Relaxed structures: Fd-3m LaRu2(100) on Fm-3m CaO(100)

2 cells of LaRu2(100) on 5 of CaO(100), with [010] along [01-3]; the film is strained by −1.0% and −1.0% in the plane and +2.6% along its normal. The learned potential PET-MAD placed the film on the substrate, for up to three pairs of terminations. DFT then relaxed up to 6 Å on each side of the interface, with the rest of the substrate held and the rest of the film rigid, and the same atoms of each slab alone.

The interface (40 Ca, 14 La, 40 O and 28 Ru atoms), relaxed in r2SCAN+rVV10:
122
Lattice="3.3892 6.7783 0 -6.7783 3.3892 0 0 0 44.8" pbc="T T F"
Ca -1.694 1.692 6.578
O -3.39 3.386 6.609
O -0.001 3.386 6.609
Ca -5.083 5.081 6.578
Ca -1.694 5.081 6.578
Ca 1.696 5.081 6.578
O -3.39 6.775 6.609
O -0.001 6.775 6.609
O 3.389 6.775 6.609
Ca -1.694 8.47 6.578
Ca -6.778 3.388 8.944
Ca -3.389 3.388 8.944
Ca 0.001 3.388 8.944
Ca -3.389 6.777 8.944
Ca 0.001 6.777 8.944
O -1.695 1.694 8.954
O -5.085 5.084 8.954
O -1.695 5.084 8.954
O 1.694 5.084 8.954
O -1.695 8.473 8.954
O 0 0 11.336
Ca -1.695 1.695 11.336
O -3.389 3.389 11.336
O 0 3.389 11.336
Ca -5.084 5.084 11.336
Ca -1.695 5.084 11.336
Ca 1.695 5.084 11.336
O -3.389 6.778 11.336
O 0 6.778 11.336
Ca -1.695 8.473 11.336
Ca 0 0 13.732
O -1.695 1.695 13.732
Ca -3.389 3.389 13.732
Ca 0 3.389 13.732
O -5.084 5.084 13.732
O -1.695 5.084 13.732
O 1.695 5.084 13.732
Ca -3.389 6.778 13.732
Ca 0 6.778 13.732
O -1.695 8.473 13.732
O 0 0 16.129
Ca -1.695 1.695 16.129
O -3.389 3.389 16.129
O 0 3.389 16.129
Ca -5.084 5.084 16.129
Ca -1.695 5.084 16.129
Ca 1.695 5.084 16.129
O -3.389 6.778 16.129
O 0 6.778 16.129
Ca -1.695 8.473 16.129
Ca 0 0 18.525
O -1.695 1.695 18.525
Ca -3.389 3.389 18.525
Ca 0 3.389 18.525
O -5.084 5.084 18.525
O -1.695 5.084 18.525
O 1.695 5.084 18.525
Ca -3.389 6.778 18.525
Ca 0 6.778 18.525
O -1.695 8.473 18.525
O -0.001 0 20.902
Ca -1.703 1.714 20.922
O -3.377 3.374 20.94
O -0.027 3.389 20.912
Ca -5.076 5.086 20.874
Ca 1.686 5.08 20.873
O -3.362 6.778 20.912
O -0.012 6.793 20.939
Ca -1.685 8.454 20.922
Ca -1.694 5.083 20.955
O -5.102 5.037 23.109
O 1.711 5.128 23.108
Ca 3.388 6.776 23.202
Ca 0.112 3.371 23.337
Ca -3.5 6.794 23.329
O -1.71 1.714 23.358
Ca -3.458 3.44 23.357
O -1.694 5.085 23.449
Ca 0.069 6.73 23.352
O -1.68 8.452 23.353
Ru -1.886 1.931 25.449
Ru -1.513 8.237 25.445
La -1.684 5.092 25.956
Ru 0.36 2.982 26.315
Ru -3.766 7.203 26.296
La 0.008 0.018 26.46
Ru -3.81 2.96 27.167
Ru 0.423 7.213 27.178
Ru 1.067 4.955 27.614
Ru -4.431 5.226 27.605
La -1.014 2.56 28.605
La -2.403 7.62 28.6
Ru -5.595 3.804 29.42
Ru -2.912 4.763 29.497
Ru -0.47 5.439 29.488
Ru 2.213 6.372 29.47
La 1.658 3.377 30.48
La -0.032 8.47 30.48
Ru -0.494 1.233 31.498
Ru -1.294 3.82 31.488
Ru -2.188 6.316 31.498
Ru -2.989 8.904 31.488
La -4.294 4.217 32.511
La 0.79 5.911 32.511
Ru -2.108 2.106 33.383
Ru 0.453 2.991 33.444
Ru -3.803 7.19 33.383
Ru -1.242 8.075 33.444
La -1.739 5.072 34.377
La 3.345 6.767 34.377
Ru -3.835 2.906 35.479
Ru 1.248 4.6 35.479
Ru -4.693 5.537 35.474
Ru 0.391 7.232 35.474
La -0.885 2.532 36.331
La -2.579 7.616 36.331
Ru -5.571 3.78 37.23
Ru -2.871 4.714 37.237
Ru -0.487 5.474 37.23
Ru 2.213 6.409 37.237
La 1.67 3.376 38.274
La -0.024 8.46 38.274

The strained slab of Fd-3m LaRu2(100) alone (14 La and 28 Ru atoms), relaxed in r2SCAN+rVV10:
42
Lattice="3.3892 6.7783 0 -6.7783 3.3892 0 0 0 25.6" pbc="T T F"
La -1.731 5.082 6.537
La 3.35 6.775 6.528
Ru -1.996 2.108 6.64
Ru -3.694 7.199 6.639
Ru 0.383 2.997 6.737
Ru -1.314 8.083 6.738
Ru -3.868 3.147 8.096
Ru 1.216 4.841 8.097
Ru -4.585 5.355 8.098
Ru 0.498 7.05 8.099
La -0.862 2.549 9.232
La -2.557 7.632 9.233
Ru -5.581 3.761 10.071
Ru -2.847 4.753 10.107
Ru -0.498 5.455 10.073
Ru 2.238 6.448 10.105
La 1.668 3.391 11.119
La -0.025 8.474 11.119
Ru -1.286 3.826 12.149
Ru -2.981 8.91 12.149
Ru -0.486 1.239 12.158
Ru -2.18 6.323 12.158
La -4.286 4.223 13.172
La 0.798 5.918 13.172
Ru -2.1 2.113 14.043
Ru -3.795 7.196 14.043
Ru 0.461 2.997 14.104
Ru -1.234 8.081 14.104
La -1.731 5.079 15.037
La 3.353 6.773 15.037
Ru -3.827 2.912 16.14
Ru 1.256 4.607 16.14
Ru -4.684 5.544 16.134
Ru 0.399 7.238 16.134
La -0.877 2.539 16.992
La -2.571 7.623 16.992
Ru -5.563 3.786 17.89
Ru -2.863 4.721 17.898
Ru -0.479 5.481 17.89
Ru 2.22 6.415 17.898
La 1.678 3.382 18.935
La -0.016 8.466 18.935

The interface (40 Ca, 14 La, 40 O and 28 Ru atoms), relaxed in r2SCAN+rVV10:
122
Lattice="3.3892 6.7783 0 -6.7783 3.3892 0 0 0 44.8" pbc="T T F"
Ca -1.694 1.692 6.553
O -3.39 3.386 6.583
O -0.001 3.386 6.583
Ca -5.083 5.081 6.553
Ca -1.694 5.081 6.553
Ca 1.696 5.081 6.553
O -3.39 6.775 6.583
O -0.001 6.775 6.583
O 3.389 6.775 6.583
Ca -1.694 8.47 6.553
O -1.695 1.694 8.928
Ca -6.778 3.388 8.918
Ca -3.389 3.388 8.918
Ca 0.001 3.388 8.918
O -5.085 5.084 8.928
O -1.695 5.084 8.928
O 1.694 5.084 8.928
Ca -3.389 6.777 8.918
Ca 0.001 6.777 8.918
O -1.695 8.473 8.928
O 0 0 11.31
Ca -1.695 1.695 11.31
O -3.389 3.389 11.31
O 0 3.389 11.31
Ca -5.084 5.084 11.31
Ca -1.695 5.084 11.31
Ca 1.695 5.084 11.31
O -3.389 6.778 11.31
O 0 6.778 11.31
Ca -1.695 8.473 11.31
Ca 0 0 13.707
O -1.695 1.695 13.707
Ca -3.389 3.389 13.707
Ca 0 3.389 13.707
O -5.084 5.084 13.707
O -1.695 5.084 13.707
O 1.695 5.084 13.707
Ca -3.389 6.778 13.707
Ca 0 6.778 13.707
O -1.695 8.473 13.707
O 0 0 16.103
Ca -1.695 1.695 16.103
O -3.389 3.389 16.103
O 0 3.389 16.103
Ca -5.084 5.084 16.103
Ca -1.695 5.084 16.103
Ca 1.695 5.084 16.103
O -3.389 6.778 16.103
O 0 6.778 16.103
Ca -1.695 8.473 16.103
Ca 0 0 18.5
O -1.695 1.695 18.5
Ca -3.389 3.389 18.5
Ca 0 3.389 18.5
O -5.084 5.084 18.5
O -1.695 5.084 18.5
O 1.695 5.084 18.5
Ca -3.389 6.778 18.5
Ca 0 6.778 18.5
O -1.695 8.473 18.5
Ca 1.693 5.083 20.828
O -3.377 6.767 20.84
O -0.015 6.791 20.838
Ca -1.678 1.709 20.936
O -6.761 3.412 20.922
O -3.39 3.389 20.946
O -0.018 3.367 20.922
Ca -1.709 5.045 20.873
Ca -5.101 5.072 20.937
Ca -1.683 8.511 20.873
O 1.692 5.087 23.048
Ca 0.043 6.712 23.098
Ca -3.439 6.848 23.104
O -1.696 5.085 23.224
O -1.699 8.478 23.227
O -1.731 1.613 23.419
Ca 0.016 3.44 23.435
O -5.05 5.162 23.428
Ca -3.408 10.123 23.42
Ca -3.388 3.387 23.506
Ru -1.494 5.548 25.27
Ru -1.913 8.025 25.278
La -4.387 5.781 25.995
La 1.014 7.738 25.986
Ru 0.462 4.833 26.844
Ru -3.821 8.708 26.823
Ru -2.193 3.88 26.928
Ru -4.502 2.871 26.95
La -0.01 1.684 28.068
La -1.717 6.767 28.203
Ru 1.306 6.362 28.862
Ru -4.728 7.182 28.867
Ru -2.987 2.125 28.99
Ru -3.826 4.623 28.985
La -0.798 4.219 29.933
La -2.612 9.332 29.935
Ru -5.412 5.511 30.888
Ru -0.328 7.206 30.888
Ru -1.246 1.321 30.951
Ru -2.941 6.405 30.951
La -3.388 3.397 31.912
La 1.695 5.091 31.912
Ru -0.434 2.95 32.868
Ru -6.319 3.842 32.859
Ru -1.235 5.537 32.859
Ru -2.129 8.033 32.868
La -4.235 5.939 33.872
La 0.848 7.634 33.872
Ru -1.902 3.882 34.811
Ru -3.597 8.965 34.811
Ru -4.635 2.992 34.903
Ru 0.449 4.686 34.903
La 0.014 1.703 35.905
La -1.68 6.787 35.905
Ru -2.912 2.281 36.747
Ru -4.607 7.364 36.747
Ru -3.682 4.566 36.753
Ru 1.402 6.261 36.753
La -0.767 4.268 38.038
La -2.462 9.352 38.038
Ru -5.138 5.632 38.276
Ru -0.054 7.326 38.276

The strained slab of Fd-3m LaRu2(100) alone (14 La and 28 Ru atoms), relaxed in r2SCAN+rVV10:
42
Lattice="3.3892 6.7783 0 -6.7783 3.3892 0 0 0 25.92" pbc="T T F"
Ru -1.246 5.527 6.61
Ru -2.075 8.001 6.603
La -4.328 5.92 6.73
La 0.927 7.686 6.692
Ru -4.507 2.986 7.992
Ru -2.257 3.787 7.952
Ru 0.583 4.763 7.995
Ru -3.914 8.855 7.952
La -0.036 1.691 8.998
La -1.722 6.773 9.102
Ru -2.935 2.047 9.902
Ru -3.934 4.73 9.89
Ru 1.244 6.458 9.904
Ru -4.715 7.095 9.887
La -0.886 4.203 10.967
La -2.599 9.335 10.963
Ru -5.47 5.495 11.928
Ru -0.387 7.19 11.928
Ru -1.305 1.305 11.99
Ru -3 6.389 11.99
La -3.447 3.38 12.952
La 1.637 5.075 12.952
Ru -0.493 2.933 13.908
Ru -6.378 3.826 13.898
Ru -1.294 5.521 13.898
Ru -2.188 8.017 13.908
La -4.294 5.923 14.912
La 0.79 7.617 14.912
Ru -4.694 2.976 15.943
Ru -1.961 3.865 15.851
Ru 0.39 4.67 15.943
Ru -3.656 8.949 15.851
La -0.045 1.687 16.945
La -1.739 6.771 16.945
Ru -2.971 2.264 17.787
Ru -3.741 4.55 17.793
Ru 1.343 6.245 17.793
Ru -4.666 7.348 17.787
La -0.826 4.252 19.078
La -2.521 9.336 19.078
Ru -5.197 5.615 19.316
Ru -0.113 7.31 19.316

The interface (40 Ca, 14 La, 40 O and 28 Ru atoms), relaxed in r2SCAN+rVV10:
122
Lattice="3.3892 6.7783 0 -6.7783 3.3892 0 0 0 44.8" pbc="T T F"
Ca -1.694 1.692 6.676
O -3.39 3.386 6.707
O -0.001 3.386 6.707
Ca -5.083 5.081 6.676
Ca -1.694 5.081 6.676
Ca 1.696 5.081 6.676
O -3.39 6.775 6.707
O -0.001 6.775 6.707
O 3.389 6.775 6.707
Ca -1.694 8.47 6.676
Ca -6.778 3.388 9.042
Ca -3.389 3.388 9.042
Ca 0.001 3.388 9.042
Ca -3.389 6.777 9.042
Ca 0.001 6.777 9.042
O -1.695 1.694 9.052
O -5.085 5.084 9.052
O -1.695 5.084 9.052
O 1.694 5.084 9.052
O -1.695 8.473 9.052
O 0 0 11.433
Ca -1.695 1.695 11.433
O -3.389 3.389 11.433
O 0 3.389 11.433
Ca -5.084 5.084 11.433
Ca -1.695 5.084 11.433
Ca 1.695 5.084 11.433
O -3.389 6.778 11.433
O 0 6.778 11.433
Ca -1.695 8.473 11.433
Ca 0 0 13.83
O -1.695 1.695 13.83
Ca -3.389 3.389 13.83
Ca 0 3.389 13.83
O -5.084 5.084 13.83
O -1.695 5.084 13.83
O 1.695 5.084 13.83
Ca -3.389 6.778 13.83
Ca 0 6.778 13.83
O -1.695 8.473 13.83
O 0 0 16.227
Ca -1.695 1.695 16.227
O -3.389 3.389 16.227
O 0 3.389 16.227
Ca -5.084 5.084 16.227
Ca -1.695 5.084 16.227
Ca 1.695 5.084 16.227
O -3.389 6.778 16.227
O 0 6.778 16.227
Ca -1.695 8.473 16.227
Ca 0 0 18.623
O -1.695 1.695 18.623
Ca -3.389 3.389 18.623
Ca 0 3.389 18.623
O -5.084 5.084 18.623
O -1.695 5.084 18.623
O 1.695 5.084 18.623
Ca -3.389 6.778 18.623
Ca 0 6.778 18.623
O -1.695 8.473 18.623
Ca -1.691 1.714 20.957
O -6.767 3.388 20.998
O 0 3.389 21.014
Ca -5.063 5.063 21.049
Ca -1.714 5.107 21.049
Ca 1.69 5.066 20.96
O -0.013 6.782 20.998
Ca -1.696 8.473 21.021
O -3.382 3.419 21.052
O -3.397 6.75 21.054
O -1.645 1.706 23.201
O 1.64 5.077 23.206
Ca 0.001 3.387 23.337
Ca 3.282 6.697 23.332
Ca 0.102 6.865 23.331
O -1.696 8.477 23.324
Ca -3.331 3.276 23.535
Ca -3.448 6.898 23.549
O -5.133 5.027 23.565
O -1.642 5.137 23.569
La -5.463 4.676 25.958
La -1.292 5.475 25.959
Ru -2.038 1.214 26.804
Ru 2.078 5.667 26.909
Ru -2.899 3.519 27.064
Ru -3.892 6.668 27.055
La -1.654 8.429 27.736
La 0.026 3.352 28.17
Ru -0.264 0.344 28.746
Ru 0.329 6.33 28.737
Ru -4.543 4.609 28.941
Ru -2.173 5.497 28.937
La -2.498 2.416 29.893
La -4.215 7.673 29.914
Ru -5.483 2.955 30.77
Ru -1.231 7.199 30.806
Ru 0.45 2.057 30.912
Ru -0.411 4.718 30.894
La -3.352 5.05 31.838
La 1.732 6.745 31.838
Ru -3.787 2.062 32.794
Ru -1.237 2.973 32.785
Ru 1.297 3.756 32.794
Ru -2.931 8.057 32.785
La -5.905 4.223 33.848
La -0.821 5.918 33.848
Ru -2.155 1.392 34.794
Ru -2.914 3.767 34.829
Ru 2.17 5.462 34.829
Ru -3.85 6.476 34.794
La 0.014 3.414 35.716
La -1.681 8.498 35.716
Ru -0.543 0.384 36.778
Ru -4.498 4.734 36.771
Ru -2.238 5.468 36.778
Ru 0.586 6.429 36.771
Ru 0.412 2.301 38.24
Ru -1.283 7.385 38.24
La -2.502 2.523 38.267
Ru -5.507 3.017 38.252
Ru -0.423 4.711 38.252
La -4.197 7.607 38.267

The strained slab of Fd-3m LaRu2(100) alone (14 La and 28 Ru atoms), relaxed in r2SCAN+rVV10:
42
Lattice="3.3892 6.7783 0 -6.7783 3.3892 0 0 0 25.6" pbc="T T F"
La -0.101 0.653 6.491
La -1.82 5.548 6.478
Ru -3.023 3.756 7.735
Ru -2.155 1.309 7.757
Ru -3.974 6.398 7.776
Ru 2.057 5.444 7.875
La -1.657 8.456 8.502
La -0.015 3.398 8.741
Ru -4.791 4.614 9.436
Ru 0.248 6.331 9.457
Ru -0.292 0.319 9.623
Ru -2.11 5.575 9.598
La -2.52 2.535 10.589
La -4.251 7.587 10.656
Ru -5.511 2.947 11.544
Ru -1.246 7.213 11.551
Ru 0.439 2.067 11.655
Ru -0.445 4.734 11.653
La -3.373 5.067 12.567
La 1.71 6.761 12.567
Ru -3.809 2.078 13.524
Ru -1.258 2.989 13.514
Ru 1.275 3.772 13.524
Ru -2.953 8.073 13.514
La -5.927 4.24 14.577
La -0.843 5.934 14.577
Ru -2.177 1.408 15.523
Ru -3.871 6.492 15.523
Ru -2.936 3.784 15.558
Ru 2.148 5.478 15.558
La -0.008 3.43 16.445
La -1.702 8.514 16.445
Ru -0.565 0.4 17.507
Ru -4.519 4.75 17.5
Ru -2.26 5.484 17.507
Ru 0.564 6.445 17.5
Ru 0.39 2.317 18.97
La -2.524 2.539 18.996
Ru -5.528 3.033 18.981
Ru -0.445 4.728 18.981
Ru -1.304 7.401 18.97
La -4.218 7.623 18.996
